Relaxed structures from a DFT study of a Si dangling bond (backed by three N) near the interface of Si3N4 on the polar faces of GaN

They can include metastable forms and reference structures, such as a clean host or a free molecule. Learned potentials proposed many of the starting structures, and made any amorphous part.

A reaction's end (FGa75H21N146Si50, net moment 1 μB), relaxed in r2SCAN:
293
Lattice="11.4786 0 0 -0.4415 11.4701 0 -0.2932 -0.2245 23.9293" pbc="T T T"
H 7.248 10.294 0.018
N 10.16 1.234 0.441
N 0.036 6.632 0.538
N 9.187 4.405 0.683
N 1.685 0.437 0.836
N 6.993 1.967 0.796
N 3.841 2.715 0.834
N 0.765 3.568 0.832
N 6.139 4.968 0.77
N 2.164 8.864 0.837
N 10.538 9.638 0.779
N 4.303 11.092 0.776
N 3.06 5.775 0.89
N 8.304 7.355 0.926
N 5.266 8.085 0.913
N 7.419 10.404 1.007
Ga 8.739 2.499 1.25
Ga 10.135 7.842 1.342
Ga 9.232 10.974 1.313
Ga 6.53 0.272 1.442
Ga 3.373 0.9 1.45
Ga 0.401 1.681 1.356
Ga 5.69 3.163 1.422
Ga 10.954 4.878 1.416
Ga 4.763 6.269 1.417
Ga 1.782 7.039 1.367
Ga 0.839 10.188 1.383
Ga 2.581 4.074 1.468
Ga 7.854 5.561 1.464
Ga 3.917 9.34 1.493
Ga 7 8.616 1.559
N 0.356 1.743 3.333
N 8.797 2.506 3.267
N 10.969 4.834 3.336
N 10.107 7.848 3.306
N 9.22 10.94 3.293
N 6.534 0.198 3.396
N 3.474 0.949 3.401
N 5.654 3.259 3.374
N 2.571 4.001 3.408
N 7.877 5.55 3.381
N 4.818 6.315 3.386
N 1.693 7.091 3.35
N 3.909 9.367 3.413
N 0.814 10.126 3.358
N 7.005 8.614 3.464
Ga 1.682 0.452 3.985
Ga 10.092 1.238 3.989
Ga 7.015 1.995 3.96
Ga 3.9 2.733 4.03
Ga 0.802 3.51 3.997
Ga 9.213 4.267 3.981
Ga 6.104 5.03 4.022
Ga 3.025 5.807 3.981
Ga -0.052 6.604 4.014
Ga 8.354 7.337 4.016
Ga 2.121 8.865 4.019
Ga 10.531 9.648 3.972
Ga 7.457 10.429 4.004
Ga 5.23 8.085 4.055
Ga 4.345 11.159 4.053
N 7.008 1.988 5.929
N 9.216 4.276 5.931
N 3.022 5.806 5.945
N 10.529 9.649 5.932
N 1.688 0.459 5.958
N 10.094 1.225 5.953
N 3.902 2.744 5.978
N 0.809 3.512 5.952
N 6.116 5.033 5.962
N -0.066 6.584 5.96
N 8.344 7.345 5.956
N 5.227 8.097 5.989
N 2.13 8.877 5.967
N 7.455 10.416 5.956
N 4.343 11.162 5.997
Ga 6.56 0.21 6.597
Ga 3.446 0.966 6.621
Ga 0.38 1.733 6.622
Ga 8.764 2.493 6.584
Ga 5.674 3.244 6.591
Ga 2.577 4.025 6.599
Ga 10.98 4.79 6.589
Ga 7.886 5.554 6.562
Ga 4.784 6.301 6.598
Ga 1.713 7.087 6.591
Ga 10.104 7.88 6.599
Ga 7.005 8.626 6.574
Ga 3.895 9.373 6.609
Ga 0.809 10.153 6.618
Ga 9.216 10.913 6.607
N 8.76 2.498 8.536
N 5.667 3.238 8.542
N 10.993 4.792 8.54
N 7.881 5.567 8.498
N 4.789 6.29 8.544
N 1.718 7.09 8.532
N 10.11 7.907 8.548
N 6.997 8.629 8.517
N 3.892 9.359 8.548
N 6.548 0.196 8.558
N 3.446 0.968 8.575
N 0.39 1.729 8.594
N 2.577 4.02 8.556
N 0.817 10.151 8.589
N 9.215 10.911 8.567
Ga 9.206 4.303 9.126
Ga -0.053 6.603 9.136
Ga 8.335 7.356 9.118
Ga 5.234 8.084 9.137
Ga 10.087 1.229 9.194
Ga 6.994 1.98 9.186
Ga 3.898 2.752 9.215
Ga 0.834 3.516 9.24
Ga 6.129 5.019 9.155
Ga 3.014 5.802 9.197
Ga 2.134 8.861 9.22
Ga 7.444 10.399 9.185
Ga 4.318 11.143 9.173
Ga 1.707 0.444 9.282
Ga 10.547 9.682 9.282
N 9.199 4.342 11.049
N 8.346 7.379 11.032
N 10.064 1.244 11.133
N 6.142 4.987 11.105
N 3.006 5.803 11.142
N -0.058 6.636 11.055
N 5.246 8.049 11.073
N 4.277 11.095 11.109
N 6.994 1.962 11.154
N 3.897 2.759 11.169
N 0.828 3.529 11.237
N 2.146 8.834 11.176
N 7.431 10.396 11.153
N 1.719 0.43 11.264
N 10.555 9.745 11.314
Ga 6.477 0.157 11.711
Ga 8.775 2.566 11.695
Ga 10.961 4.869 11.651
Ga 7.872 5.625 11.713
Ga 4.798 6.253 11.702
Ga 10.093 7.899 11.728
Ga 6.999 8.589 11.699
Ga 3.933 9.284 11.748
Ga 5.669 3.22 11.773
Ga 1.676 7.052 11.813
Ga 3.491 0.966 11.861
Ga 0.351 1.713 11.851
Ga 2.604 4.054 11.921
Ga 9.128 11.001 11.866
Ga 0.93 10.105 12.008
H 3.768 1.121 13.442
H 0.208 1.519 13.388
N 6.103 -0.009 13.541
N 8.947 2.95 13.547
N 10.794 5.2 13.582
N 8.082 5.776 13.629
N 5.013 6.1 13.598
N 9.998 7.82 13.625
N 6.984 8.281 13.588
N 1.403 7.125 13.735
N 4.06 8.679 13.739
N 2.951 4.273 13.795
N 9.027 -0.009 13.928
N 5.579 3.132 13.861
H -0.014 4.535 14
N 1.568 9.813 13.955
H 6.551 3.381 14.084
Si 9.15 4.572 14.078
Si 8.402 7.419 14.144
H 4.264 9.617 14.121
Si 5.496 7.608 14.191
Si -0.217 6.837 14.26
H 0.446 2.656 14.447
Si 4.557 4.646 14.352
Si 2.384 8.334 14.477
H 9.324 10.963 14.478
Si 5.595 1.323 14.568
Si 6.96 11.169 14.611
Si 8.834 1.711 14.706
N 0.55 3.396 15.147
Si 0.894 10.594 15.248
N 7.254 1.369 15.272
Si 2.174 3.901 15.263
N 1.52 0.802 15.502
N 9.203 4.326 15.745
N 10.669 10.64 15.674
N 3.366 2.731 15.842
N 4.655 0.451 15.897
N 10.095 1.832 15.905
N 5.694 7.643 15.902
N 8.47 7.856 15.851
N 6.589 10.168 15.919
N -0.387 6.786 16.009
N 4.709 4.826 16.083
Si 10.613 3.456 16.169
N 2.804 8.037 16.165
Si -0.104 0.801 16.277
Si 3.02 1.17 16.276
H 9.046 5.116 16.357
N 1.953 5.25 16.392
Si 7.039 8.583 16.436
Si 9.806 7.582 16.893
Si 4.375 7.92 16.897
N 1.29 10.024 16.891
Si 5.271 10.857 16.911
Si 4.537 3.333 16.976
H 6.421 2.053 17.055
Si 0.5 5.749 17.147
Si 3.447 5.386 17.199
Si -0.363 10.194 17.295
N 4.249 9.572 17.524
N 11.074 4.205 17.609
Si 2.511 9.162 17.597
N 5.695 2.352 17.713
H 6.812 6.04 17.83
N 2.598 1.344 17.926
N 10.303 8.912 17.936
N -0.143 0.313 18
N 9.397 6.43 18.082
N 4.063 6.691 18.096
N 7.091 8.764 18.147
N 6.86 0.114 18.164
N 3.494 3.992 18.192
H 2.055 0.601 18.34
H 8.746 2.132 18.645
N 0.603 6.744 18.581
Si 7.926 5.987 18.789
Si 2.667 2.725 18.933
Si 7.377 10.355 18.875
Si 10.063 3.881 19.047
Si 5.922 1.265 19.142
N 9.644 2.2 19.119
N 8.355 4.421 19.331
N 2.107 8.845 19.331
Si 10.365 0.681 19.416
Si 10.565 6.509 19.368
N 8.982 10.669 19.5
Si 10.11 9.292 19.64
Si 6.503 8.123 19.712
Si 4.279 6.278 19.823
N 4.979 -0.063 19.943
Si 1.604 7.263 19.934
N 1.286 3.022 19.956
N 3.793 2.306 20.137
N 5.43 4.893 20.147
N 10.926 4.974 20.072
N 7.497 6.856 20.24
N 2.562 5.851 20.258
N 9.894 7.767 20.311
N 4.892 7.931 20.25
N 6.644 9.752 20.312
N 6.396 2.467 20.36
Si 7.112 4.032 20.423
N 2.143 0.315 20.506
Si 1.123 4.65 20.605
N -0.027 9.884 20.594
Si 1.719 10.06 20.579
Si 4.895 3.367 20.743
Si 3.777 0.737 20.794
Si 4.783 9.731 20.797
Si 1.132 1.595 21.05
N 10.991 0.933 21.134
H -0.387 10.696 21.112
N 0.692 7.362 21.545
Si 8.69 7.371 21.466
H 0.154 8.229 21.505
N 3.141 9.881 21.668
Si 7.262 10.093 21.912
N 8.365 0.285 22.143
N 7.371 4.279 22.173
N 0.776 4.829 22.317
N 8.213 8.749 22.317
N 4.533 3.64 22.413
N 9.545 6.023 22.36
N 5.533 10.147 22.399
H 7.564 0.824 22.495
N 4.084 0.938 22.47
Si 9.806 1.256 22.496
N 1.682 2.303 22.532
N 10.127 3.031 22.518
Si -0.162 6.237 22.642
F 5.564 6.2 22.602
Si 8.978 4.392 22.835
Si 3.433 2.403 23.041
Si 0.386 3.352 23.039
Si 5.825 4.656 22.967
H 3.029 6.697 22.972
Si 4.054 10.824 22.954
H 1.941 8.622 23.744
H 10.172 9.398 23.687
H 7.949 7.278 23.844
H 5 7.883 23.821

A reaction's end (FGa75H21N146Si50, net moment 1 μB), relaxed in HSE06:
293
Lattice="11.4786 0 0 -0.4415 11.4701 0 -0.2932 -0.2245 23.9293" pbc="T T T"
H 7.262 10.274 0.023
N 10.165 1.228 0.444
N 0.036 6.627 0.535
N 9.188 4.403 0.681
N 6.997 1.958 0.813
N 3.842 2.699 0.839
N 0.766 3.56 0.833
N 6.133 4.981 0.763
N 10.541 9.634 0.797
N 4.309 11.076 0.774
N 1.688 0.426 0.862
N 3.053 5.755 0.927
N 8.316 7.354 0.932
N 5.283 8.069 0.94
N 2.157 8.855 0.881
N 7.424 10.395 1.01
Ga 8.741 2.497 1.252
Ga 9.234 10.968 1.322
Ga 0.406 1.677 1.362
Ga 5.693 3.167 1.408
Ga 10.957 4.871 1.414
Ga 4.752 6.258 1.427
Ga 1.784 7.019 1.38
Ga 10.143 7.836 1.354
Ga 0.839 10.181 1.413
Ga 6.537 0.262 1.451
Ga 3.379 0.889 1.46
Ga 2.583 4.063 1.483
Ga 7.849 5.56 1.456
Ga 3.923 9.321 1.505
Ga 7.009 8.607 1.573
N 0.356 1.737 3.34
N 8.8 2.501 3.27
N 10.97 4.828 3.336
N 10.11 7.841 3.317
N 9.221 10.934 3.302
N 6.536 0.188 3.403
N 3.479 0.939 3.409
N 5.655 3.254 3.37
N 2.57 3.985 3.423
N 7.878 5.544 3.379
N 4.819 6.308 3.401
N 1.691 7.083 3.368
N 3.912 9.36 3.425
N 0.814 10.121 3.381
N 7.01 8.608 3.477
Ga 1.684 0.449 3.992
Ga 10.093 1.233 3.994
Ga 7.015 1.99 3.956
Ga 3.905 2.724 4.035
Ga 0.801 3.503 4.004
Ga 9.214 4.264 3.981
Ga 6.106 5.023 4.023
Ga 3.026 5.796 3.982
Ga -0.051 6.595 4.023
Ga 8.356 7.328 4.022
Ga 2.123 8.856 4.029
Ga 10.53 9.642 3.984
Ga 7.459 10.422 4.013
Ga 5.233 8.076 4.063
Ga 4.348 11.15 4.062
N 7.009 1.982 5.931
N 9.217 4.27 5.934
N 10.528 9.642 5.943
N 1.689 0.454 5.965
N 10.094 1.219 5.958
N 3.905 2.736 5.984
N 0.808 3.506 5.959
N 6.118 5.026 5.966
N 3.023 5.798 5.951
N -0.067 6.577 5.969
N 8.345 7.338 5.963
N 5.229 8.09 5.998
N 2.131 8.87 5.978
N 7.456 10.41 5.965
N 4.345 11.155 6.005
Ga 6.562 0.205 6.601
Ga 3.448 0.96 6.625
Ga 0.38 1.727 6.625
Ga 8.764 2.488 6.585
Ga 5.676 3.238 6.593
Ga 2.578 4.018 6.6
Ga 10.979 4.784 6.594
Ga 7.886 5.547 6.566
Ga 4.785 6.293 6.599
Ga 1.714 7.079 6.594
Ga 10.104 7.872 6.605
Ga 7.006 8.619 6.579
Ga 3.896 9.365 6.615
Ga 0.81 10.147 6.621
Ga 9.216 10.907 6.613
N 8.759 2.494 8.538
N 5.668 3.233 8.545
N 10.992 4.787 8.546
N 7.881 5.561 8.503
N 4.789 6.284 8.548
N 1.718 7.084 8.537
N 6.998 8.624 8.523
N 6.549 0.191 8.563
N 3.447 0.962 8.58
N 0.389 1.724 8.598
N 2.578 4.015 8.559
N 10.11 7.9 8.554
N 3.893 9.353 8.555
N 0.817 10.145 8.593
N 9.215 10.906 8.574
Ga 9.206 4.297 9.128
Ga -0.053 6.597 9.139
Ga 8.335 7.35 9.121
Ga 5.235 8.077 9.14
Ga 10.087 1.225 9.194
Ga 6.994 1.976 9.188
Ga 3.898 2.747 9.215
Ga 0.835 3.511 9.24
Ga 6.129 5.013 9.156
Ga 3.014 5.796 9.198
Ga 2.134 8.855 9.22
Ga 7.444 10.394 9.189
Ga 4.32 11.137 9.177
Ga 1.707 0.439 9.282
Ga 10.546 9.676 9.283
N 8.344 7.374 11.036
N 10.064 1.241 11.134
N 9.199 4.337 11.053
N 6.142 4.98 11.108
N 3.006 5.8 11.145
N -0.06 6.631 11.059
N 5.246 8.042 11.077
N 4.28 11.087 11.114
N 6.993 1.959 11.156
N 3.897 2.754 11.171
N 0.83 3.526 11.236
N 2.145 8.829 11.178
N 7.429 10.391 11.159
N 1.718 0.424 11.263
N 10.554 9.739 11.317
Ga 6.477 0.155 11.714
Ga 8.774 2.561 11.696
Ga 10.961 4.864 11.65
Ga 7.872 5.619 11.713
Ga 4.799 6.247 11.704
Ga 10.09 7.893 11.729
Ga 6.998 8.582 11.703
Ga 3.931 9.276 11.745
Ga 0.353 1.71 11.845
Ga 5.667 3.215 11.772
Ga 1.675 7.049 11.815
Ga 3.491 0.959 11.859
Ga 2.605 4.051 11.92
Ga 9.128 10.998 11.86
Ga 0.929 10.102 12.004
H 3.753 1.115 13.444
H 0.211 1.52 13.389
N 6.107 0.01 13.548
N 8.947 2.948 13.547
N 10.797 5.194 13.584
N 8.084 5.768 13.628
N 5.016 6.091 13.601
N 9.992 7.811 13.625
N 6.98 8.271 13.592
N 1.396 7.128 13.738
N 4.056 8.67 13.74
N 2.948 4.276 13.798
N 9.025 -0.001 13.937
N 5.575 3.128 13.871
H -0.016 4.532 14.006
N 1.567 9.811 13.957
H 6.544 3.381 14.091
Si 9.156 4.569 14.075
Si 8.398 7.408 14.145
H 4.263 9.604 14.123
Si 5.493 7.6 14.191
Si -0.223 6.832 14.259
Si 4.55 4.642 14.357
H 0.456 2.655 14.459
Si 2.381 8.333 14.477
H 9.322 10.975 14.485
Si 5.605 1.336 14.578
Si 6.96 11.183 14.618
Si 8.84 1.716 14.711
N 0.557 3.396 15.155
Si 0.901 10.596 15.25
N 7.26 1.375 15.283
Si 2.177 3.911 15.27
N 1.528 0.802 15.507
N 9.206 4.32 15.74
N 10.677 10.649 15.671
N 3.368 2.742 15.844
N 8.466 7.853 15.849
N 4.66 0.467 15.899
N 10.105 1.835 15.905
N 5.693 7.646 15.902
N 6.588 10.175 15.921
N -0.397 6.78 16.006
N 4.698 4.833 16.087
Si 10.616 3.458 16.167
N 2.806 8.037 16.167
Si -0.093 0.805 16.275
Si 3.026 1.179 16.276
H 9.046 5.107 16.354
N 1.946 5.252 16.404
Si 7.038 8.588 16.427
Si 9.802 7.577 16.89
Si 4.379 7.926 16.898
N 1.288 10.024 16.889
Si 5.271 10.866 16.908
Si 4.532 3.343 16.977
H 6.408 2.047 17.051
Si 0.485 5.748 17.146
Si 3.441 5.395 17.205
Si -0.363 10.197 17.29
N 4.245 9.578 17.516
N 11.066 4.211 17.608
Si 2.512 9.16 17.587
N 5.687 2.355 17.708
H 6.802 6.052 17.842
N 2.592 1.356 17.923
N 10.297 8.914 17.924
N -0.137 0.314 17.997
N 9.394 6.428 18.083
N 4.064 6.699 18.1
N 7.095 8.776 18.14
N 6.841 0.123 18.166
N 3.503 4.003 18.2
H 2.026 0.623 18.322
N 0.588 6.752 18.571
H 8.746 2.14 18.668
Si 7.925 5.991 18.793
Si 2.672 2.733 18.931
Si 7.375 10.369 18.861
Si 10.062 3.89 19.044
Si 5.904 1.286 19.139
N 9.654 2.208 19.116
N 8.354 4.426 19.332
N 2.109 8.839 19.322
Si 10.373 0.687 19.413
Si 10.56 6.512 19.37
N 8.981 10.679 19.484
Si 10.101 9.297 19.621
Si 6.513 8.131 19.7
Si 4.272 6.293 19.829
N 4.976 -0.064 19.946
Si 1.589 7.255 19.916
N 1.303 3.024 19.964
N 3.819 2.302 20.111
N 10.931 4.976 20.069
N 5.423 4.921 20.204
N 2.55 5.851 20.234
N 7.495 6.861 20.241
N 4.903 7.953 20.231
N 9.882 7.778 20.304
N 6.653 9.764 20.303
N 6.392 2.486 20.352
Si 7.118 4.044 20.439
N 2.154 0.31 20.506
Si 1.127 4.657 20.605
N -0.029 9.892 20.563
Si 1.71 10.057 20.551
Si 3.779 0.752 20.785
Si 4.895 3.373 20.76
Si 4.819 9.764 20.766
N 10.998 0.931 21.132
Si 1.136 1.596 21.05
H -0.386 10.7 21.086
N 0.67 7.354 21.515
Si 8.688 7.371 21.465
H 0.112 8.203 21.459
N 3.142 9.834 21.67
Si 7.274 10.097 21.906
N 8.379 0.281 22.148
N 7.377 4.284 22.169
H 3.286 8.389 22.191
N 0.777 4.826 22.315
N 8.203 8.745 22.313
N 4.519 3.611 22.419
N 9.546 6.024 22.355
N 5.537 10.16 22.378
H 7.58 0.819 22.497
N 4.07 0.922 22.463
Si 9.817 1.254 22.506
N 1.68 2.294 22.535
N 10.134 3.027 22.523
Si -0.165 6.23 22.637
F 3.43 7.515 22.626
Si 8.979 4.39 22.835
Si 5.784 4.729 22.931
Si 3.424 2.39 23.049
Si 0.387 3.349 23.041
Si 4.072 10.828 22.959
H 10.188 9.397 23.707
H 4.968 7.856 23.849
H 1.921 8.598 23.794
H 7.963 7.282 23.853

A reaction's end (FGa75H21N146Si50, net moment 1 μB), relaxed in HSE06:
293
Lattice="11.4786 0 0 -0.4415 11.4701 0 -0.2932 -0.2245 23.9293" pbc="T T T"
H 7.237 10.295 0.01
N 10.163 1.231 0.424
N 0.033 6.631 0.517
N 9.181 4.403 0.667
N 1.686 0.434 0.837
N 6.988 1.965 0.792
N 3.833 2.72 0.82
N 0.761 3.57 0.818
N 6.132 4.967 0.759
N 3.052 5.779 0.834
N 2.168 8.859 0.823
N 10.535 9.635 0.776
N 4.302 11.088 0.762
N 8.294 7.357 0.912
N 5.256 8.085 0.9
N 7.413 10.402 0.996
Ga 8.736 2.489 1.252
Ga 10.12 7.844 1.345
Ga 9.228 10.974 1.313
Ga 6.531 0.271 1.445
Ga 3.373 0.89 1.448
Ga 0.391 1.669 1.353
Ga 5.692 3.154 1.424
Ga 10.938 4.873 1.413
Ga 4.821 6.279 1.434
Ga 1.714 7.081 1.396
Ga 0.829 10.19 1.388
Ga 2.552 4.011 1.487
Ga 7.861 5.561 1.459
Ga 3.915 9.351 1.495
Ga 7.001 8.621 1.563
N 0.355 1.742 3.327
N 8.79 2.505 3.264
N 10.963 4.829 3.331
N 1.7 7.075 3.333
N 10.104 7.844 3.304
N 9.216 10.937 3.291
N 6.529 0.195 3.395
N 3.472 0.95 3.395
N 5.647 3.258 3.368
N 2.569 4.017 3.391
N 7.867 5.55 3.373
N 4.79 6.305 3.362
N 3.904 9.365 3.408
N 0.812 10.118 3.356
N 6.996 8.609 3.461
Ga 1.678 0.449 3.988
Ga 10.087 1.236 3.99
Ga 7.013 1.991 3.967
Ga 3.9 2.729 4.035
Ga 0.789 3.506 4.004
Ga 9.204 4.263 3.987
Ga 6.102 5.023 4.024
Ga 3.018 5.803 4.023
Ga -0.064 6.595 4.016
Ga 8.349 7.335 4.022
Ga 2.12 8.866 4.026
Ga 10.524 9.647 3.979
Ga 7.454 10.428 4.012
Ga 5.223 8.086 4.058
Ga 4.343 11.16 4.059
N 7.003 1.985 5.933
N 9.213 4.273 5.935
N 10.527 9.645 5.936
N 1.687 0.454 5.957
N 10.092 1.221 5.952
N 3.898 2.742 5.976
N 0.811 3.508 5.952
N 6.11 5.033 5.958
N 3.02 5.802 5.959
N -0.064 6.58 5.956
N 8.341 7.341 5.959
N 5.223 8.089 5.986
N 2.128 8.869 5.966
N 7.451 10.411 5.96
N 4.341 11.157 5.998
Ga 6.558 0.206 6.605
Ga 3.443 0.961 6.626
Ga 0.377 1.727 6.626
Ga 8.762 2.49 6.588
Ga 5.672 3.241 6.597
Ga 2.573 4.016 6.614
Ga 10.978 4.786 6.594
Ga 7.883 5.551 6.569
Ga 4.785 6.299 6.612
Ga 1.706 7.085 6.604
Ga 10.101 7.876 6.603
Ga 7.003 8.622 6.58
Ga 3.893 9.368 6.614
Ga 0.806 10.149 6.623
Ga 9.214 10.91 6.612
N 8.758 2.495 8.54
N 5.665 3.236 8.546
N 10.992 4.789 8.545
N 7.877 5.563 8.505
N 1.716 7.086 8.541
N 6.994 8.625 8.523
N 6.546 0.192 8.565
N 3.446 0.965 8.58
N 0.389 1.726 8.598
N 2.577 4.017 8.565
N 4.787 6.287 8.553
N 10.108 7.901 8.552
N 3.892 9.354 8.552
N 0.817 10.147 8.594
N 9.213 10.907 8.573
Ga 9.205 4.298 9.13
Ga -0.056 6.599 9.142
Ga 8.333 7.352 9.123
Ga 5.234 8.081 9.146
Ga 10.086 1.226 9.195
Ga 6.993 1.977 9.19
Ga 3.897 2.747 9.221
Ga 0.831 3.511 9.245
Ga 6.128 5.015 9.163
Ga 3.012 5.798 9.205
Ga 2.133 8.858 9.225
Ga 7.443 10.395 9.19
Ga 4.319 11.139 9.179
Ga 1.706 0.441 9.286
Ga 10.546 9.677 9.284
N 8.345 7.373 11.039
N 10.065 1.241 11.137
N 9.2 4.337 11.056
N 6.143 4.981 11.113
N 3.007 5.8 11.15
N -0.059 6.631 11.062
N 5.248 8.042 11.083
N 4.281 11.088 11.117
N 6.994 1.959 11.159
N 3.898 2.754 11.176
N 0.831 3.527 11.241
N 2.148 8.829 11.182
N 7.431 10.39 11.162
N 1.722 0.426 11.27
N 10.557 9.739 11.32
Ga 6.479 0.154 11.715
Ga 8.775 2.561 11.699
Ga 10.962 4.864 11.652
Ga 7.874 5.619 11.716
Ga 4.8 6.246 11.708
Ga 10.092 7.895 11.731
Ga 7.001 8.583 11.706
Ga 3.933 9.277 11.749
Ga 0.354 1.71 11.848
Ga 5.67 3.215 11.775
Ga 1.676 7.049 11.817
Ga 3.496 0.96 11.862
Ga 2.606 4.05 11.922
Ga 9.131 10.997 11.861
Ga 0.93 10.102 12.005
H 0.208 1.526 13.394
N 6.109 0.002 13.549
H 3.781 1.122 13.453
N 8.947 2.947 13.553
N 10.799 5.193 13.589
N 8.088 5.767 13.633
N 5.018 6.087 13.605
N 9.996 7.809 13.63
N 6.985 8.268 13.597
N 1.4 7.126 13.742
N 4.061 8.667 13.745
N 2.952 4.27 13.801
N 9.025 0 13.945
N 5.578 3.125 13.873
H -0.012 4.53 14.008
N 1.574 9.809 13.961
H 6.547 3.376 14.094
Si 9.158 4.567 14.079
Si 8.403 7.406 14.148
H 4.268 9.601 14.127
Si 5.497 7.596 14.192
Si -0.218 6.83 14.261
Si 4.555 4.635 14.357
H 0.454 2.654 14.461
Si 2.385 8.332 14.479
H 9.322 10.973 14.488
Si 5.598 1.33 14.572
Si 6.96 11.181 14.621
Si 8.838 1.713 14.715
N 0.559 3.391 15.161
N 7.255 1.373 15.285
Si 2.18 3.903 15.269
Si 0.905 10.593 15.251
N 1.529 0.8 15.506
N 9.211 4.321 15.746
N 10.682 10.643 15.674
N 3.371 2.735 15.848
N 4.66 0.459 15.902
N 10.104 1.833 15.91
N 5.698 7.639 15.904
N 8.473 7.85 15.855
N 6.59 10.169 15.922
N -0.386 6.781 16.012
N 4.706 4.824 16.089
Si 10.618 3.456 16.172
N 2.808 8.036 16.171
Si -0.093 0.801 16.273
Si 3.028 1.172 16.276
H 9.055 5.111 16.355
N 1.952 5.247 16.402
Si 7.041 8.583 16.428
Si 9.811 7.579 16.892
Si 4.381 7.924 16.895
N 1.296 10.028 16.893
Si 5.276 10.861 16.909
Si 4.536 3.334 16.98
H 6.408 2.038 17.05
Si 0.496 5.745 17.148
Si 3.448 5.387 17.198
Si -0.356 10.195 17.293
N 4.252 9.573 17.519
N 11.072 4.211 17.613
Si 2.518 9.161 17.589
N 5.692 2.347 17.713
H 6.821 6.047 17.833
N 2.597 1.349 17.924
N 10.314 8.909 17.933
N -0.137 0.312 17.996
N 9.41 6.429 18.087
N 4.064 6.693 18.094
N 7.095 8.766 18.142
N 6.857 0.116 18.164
N 3.502 3.998 18.202
H 2.048 0.61 18.332
H 8.76 2.141 18.636
N 0.613 6.737 18.584
Si 7.938 5.994 18.789
Si 2.674 2.725 18.93
Si 7.379 10.358 18.865
Si 10.071 3.888 19.049
Si 5.919 1.27 19.139
N 9.654 2.207 19.113
N 8.364 4.429 19.339
N 2.115 8.843 19.324
Si 10.372 0.683 19.407
Si 10.576 6.512 19.37
N 8.986 10.669 19.489
Si 10.117 9.295 19.63
Si 6.509 8.127 19.702
Si 4.288 6.283 19.809
N 4.987 -0.064 19.94
Si 1.613 7.263 19.923
N 1.298 3.03 19.954
N 3.799 2.298 20.132
N 10.938 4.977 20.081
N 5.433 4.898 20.153
N 7.503 6.861 20.236
N 4.9 7.934 20.241
N 2.577 5.861 20.274
N 9.906 7.771 20.313
N 6.647 9.754 20.303
N 6.394 2.48 20.355
Si 7.104 4.048 20.415
N 2.146 0.315 20.495
Si 1.136 4.657 20.598
N -0.018 9.885 20.583
Si 1.725 10.06 20.563
Si 4.894 3.366 20.735
Si 3.78 0.728 20.787
Si 4.793 9.738 20.783
Si 1.136 1.598 21.035
N 10.998 0.935 21.121
H -0.375 10.697 21.098
N 0.707 7.36 21.54
Si 8.693 7.376 21.456
H 0.169 8.225 21.494
N 3.149 9.884 21.653
Si 7.27 10.093 21.901
N 8.375 0.28 22.135
N 7.359 4.302 22.166
N 0.805 4.836 22.326
N 9.544 6.021 22.347
N 8.209 8.745 22.309
N 4.513 3.638 22.406
N 5.538 10.145 22.385
H 7.575 0.82 22.48
N 4.085 0.931 22.463
Si 9.818 1.247 22.491
N 1.68 2.303 22.521
N 10.13 3.035 22.507
Si -0.174 6.237 22.62
F 5.441 6.174 22.606
Si 8.974 4.394 22.827
Si 4.061 10.819 22.941
Si 3.425 2.386 23.026
Si 0.375 3.346 23.024
Si 5.815 4.646 22.953
H 2.722 5.514 23.744
H 1.922 8.641 23.732
H 10.171 9.397 23.686
H 7.945 7.292 23.833
H 5.019 7.9 23.812
